Relaxed surfaces of ScCoGe (Pnma)

Miller indices refer to the conventional cell with roughly a = 6.5 Å, b = 4.0 Å, c = 7.0 Å. A slab's termination, or an adsorbate's site, needn't be the most stable one. Unless it was free, the lattice is the bulk crystal's, which may come from another functional.

A (101) slab with C added as an adsorbate (1 C, 16 Co, 16 Ge and 16 Sc atoms), relaxed in RPBE with the first 24 atoms held:
49
Lattice="8.2012 0 0 0 9.6434 0 0 0 22.8087" pbc="T T F"
Ge 1.025 9.405 6.19
Ge 5.126 9.405 6.19
Sc 3.075 1.839 6.439
Sc 7.176 1.839 6.439
Sc 1.025 6.536 6.397
Sc 5.126 6.536 6.397
Co 3.075 4.776 7.008
Co 7.176 4.776 7.008
Ge 1.025 3.682 7.085
Ge 5.126 3.682 7.085
Co 3.075 9.001 7.304
Co 7.176 9.001 7.304
Co 1.025 1.327 8.071
Co 5.126 1.327 8.071
Ge 3.075 6.731 8.286
Ge 7.176 6.731 8.286
Co 1.025 5.552 8.823
Co 5.126 5.552 8.823
Sc 3.075 3.644 9.225
Sc 7.176 3.644 9.225
Sc 1.025 8.44 9.204
Sc 5.126 8.44 9.204
Ge 3.075 0.763 9.265
Ge 7.176 0.763 9.265
Ge 5.126 4.419 11.036
Sc 1.025 1.519 11.115
Sc 5.126 1.554 11.077
Ge 1.025 4.407 11.093
Sc 3.059 6.352 11.134
Sc 7.193 6.352 11.134
Co 3.088 9.288 11.487
Co 7.163 9.287 11.487
Ge 1.025 8.148 11.892
Ge 5.126 8.072 11.933
Co 3.098 3.676 12.157
Co 7.154 3.676 12.157
Co 5.126 5.862 13.029
Ge 3.044 1.431 13.235
Ge 7.207 1.431 13.235
Co 5.126 0.372 13.291
Co 1.025 0.21 13.534
Co 1.025 6.415 13.6
Sc 1.025 3.355 13.795
Sc 5.126 3.29 13.861
Ge 3.072 5.326 14.023
Ge 7.18 5.326 14.023
Sc 3.296 8.2 13.984
Sc 6.956 8.2 13.984
C 1.025 8.129 14.12

A (101) slab with C added as an adsorbate (1 C, 16 Co, 16 Ge and 16 Sc atoms), relaxed in RPBE with the first 24 atoms held:
49
Lattice="8.2012 0 0 0 9.6434 0 0 0 22.8087" pbc="T T F"
Ge 1.025 9.405 6.19
Ge 5.126 9.405 6.19
Sc 3.075 1.839 6.439
Sc 7.176 1.839 6.439
Sc 1.025 6.536 6.397
Sc 5.126 6.536 6.397
Co 3.075 4.776 7.008
Co 7.176 4.776 7.008
Ge 1.025 3.682 7.085
Ge 5.126 3.682 7.085
Co 3.075 9.001 7.304
Co 7.176 9.001 7.304
Co 1.025 1.327 8.071
Co 5.126 1.327 8.071
Ge 3.075 6.731 8.286
Ge 7.176 6.731 8.286
Co 1.025 5.552 8.823
Co 5.126 5.552 8.823
Sc 3.075 3.644 9.225
Sc 7.176 3.644 9.225
Sc 1.025 8.44 9.204
Sc 5.126 8.44 9.204
Ge 3.075 0.763 9.265
Ge 7.176 0.763 9.265
Sc 3.075 6.46 10.983
Sc 1.021 1.539 11.09
Sc 5.13 1.539 11.09
Ge 1.042 4.421 11.073
Ge 5.109 4.421 11.073
Sc 7.176 6.373 11.134
Co 3.075 9.311 11.49
Co 7.176 9.279 11.478
Ge 1.008 8.108 12.002
Ge 5.143 8.108 12.002
Co 7.176 3.81 12.226
Co 3.075 4.056 12.487
Co 1.161 5.825 13.074
Co 4.99 5.825 13.074
C 3.075 5.903 13.14
Ge 7.176 1.452 13.217
Co 1.038 0.389 13.304
Co 5.113 0.389 13.304
Ge 3.075 1.507 13.257
Sc 0.958 3.26 13.941
Sc 5.192 3.26 13.941
Sc 3.075 8.104 13.873
Sc 7.176 8.284 13.929
Ge 7.176 5.406 14.092
Ge 3.075 5.046 14.942

A (101) slab (16 Co, 16 Ge and 16 Sc atoms), relaxed in RPBE with the first 24 atoms held:
48
Lattice="8.2012 0 0 0 9.6434 0 0 0 22.8087" pbc="T T F"
Ge 1.025 9.405 6.19
Ge 5.126 9.405 6.19
Sc 3.075 1.839 6.439
Sc 7.176 1.839 6.439
Sc 1.025 6.536 6.397
Sc 5.126 6.536 6.397
Co 3.075 4.776 7.008
Co 7.176 4.776 7.008
Ge 1.025 3.682 7.085
Ge 5.126 3.682 7.085
Co 3.075 9.001 7.304
Co 7.176 9.001 7.304
Co 1.025 1.327 8.071
Co 5.126 1.327 8.071
Ge 3.075 6.731 8.286
Ge 7.176 6.731 8.286
Co 1.025 5.552 8.823
Co 5.126 5.552 8.823
Sc 3.075 3.644 9.225
Sc 7.176 3.644 9.225
Sc 1.025 8.44 9.204
Sc 5.126 8.44 9.204
Ge 3.075 0.763 9.265
Ge 7.176 0.763 9.265
Ge 1.025 4.419 11.04
Ge 5.126 4.422 11.043
Sc 1.025 1.539 11.081
Sc 5.126 1.541 11.084
Sc 3.077 6.391 11.105
Sc 7.175 6.391 11.105
Co 3.078 9.28 11.489
Co 7.173 9.28 11.489
Ge 1.025 8.099 12.025
Ge 5.126 8.098 12.027
Co 3.076 3.861 12.234
Co 7.176 3.861 12.234
Co 1.025 5.827 12.998
Co 5.126 5.826 13.003
Ge 3.075 1.508 13.222
Ge 7.176 1.508 13.222
Co 1.025 0.412 13.3
Co 5.126 0.414 13.303
Sc 1.025 3.35 13.87
Sc 5.126 3.349 13.869
Sc 3.075 8.298 13.915
Sc 7.176 8.298 13.915
Ge 3.073 5.428 14.115
Ge 7.178 5.428 14.115
